Relaxed structures: P63/mmc MnAs(10-10) on Fm-3m MgO(100)

4 cells of MnAs(10-10) on 10 of MgO(100), with [0001] along [011]; the film is strained by +4.1% and −1.0% in the plane and −1.7% along its normal. The learned potential PET-MAD placed the film on the substrate, for up to three pairs of terminations. DFT then relaxed up to 6 Å on each side of the interface, with the rest of the substrate held and the rest of the film rigid, and the same atoms of each slab alone.

The strained slab of P63/mmc MnAs(10-10) alone (32 As and 32 Mn atoms), relaxed in r2SCAN+rVV10:
64
Lattice="5.9181 0 0 0 14.7953 0 0 0 25.6" pbc="T T F"
As 2.888 0.749 6.972
As 2.888 4.448 6.972
As 2.888 8.146 6.972
As 2.888 11.845 6.972
Mn 1.494 2.598 8.079
Mn 4.281 2.598 8.08
Mn 1.494 6.297 8.079
Mn 4.281 6.297 8.08
Mn 1.494 9.996 8.079
Mn 4.281 9.996 8.08
Mn 1.494 13.695 8.079
Mn 4.281 13.695 8.08
As 5.847 0.749 8.971
As 5.847 4.447 8.971
As 5.847 8.146 8.971
As 5.847 11.845 8.971
As 2.887 2.598 10.233
As 2.887 6.297 10.233
As 2.887 9.996 10.233
As 2.887 13.694 10.233
Mn 1.39 0.749 11.203
Mn 4.385 0.749 11.202
Mn 1.39 4.447 11.203
Mn 4.385 4.447 11.202
Mn 1.39 8.146 11.203
Mn 4.385 8.146 11.202
Mn 1.39 11.845 11.203
Mn 4.385 11.845 11.202
As 5.846 2.598 12.27
As 5.846 6.297 12.27
As 5.846 9.996 12.27
As 5.846 13.694 12.27
As 2.887 0.749 13.33
As 2.887 4.447 13.33
As 2.887 8.146 13.33
As 2.887 11.845 13.33
Mn 1.408 2.598 14.39
Mn 4.367 2.598 14.39
Mn 1.408 6.297 14.39
Mn 4.367 6.297 14.39
Mn 1.408 9.996 14.39
Mn 4.367 9.996 14.39
Mn 1.408 13.694 14.39
Mn 4.367 13.694 14.39
As 5.846 0.749 15.45
As 5.846 4.447 15.45
As 5.846 8.146 15.45
As 5.846 11.845 15.45
As 2.887 2.598 16.511
As 2.887 6.297 16.511
As 2.887 9.996 16.511
As 2.887 13.694 16.511
Mn 1.408 0.749 17.571
Mn 4.367 0.749 17.571
Mn 1.408 4.447 17.571
Mn 4.367 4.447 17.571
Mn 1.408 8.146 17.571
Mn 4.367 8.146 17.571
Mn 1.408 11.845 17.571
Mn 4.367 11.845 17.571
As 5.846 2.598 18.631
As 5.846 6.297 18.631
As 5.846 9.996 18.631
As 5.846 13.694 18.631
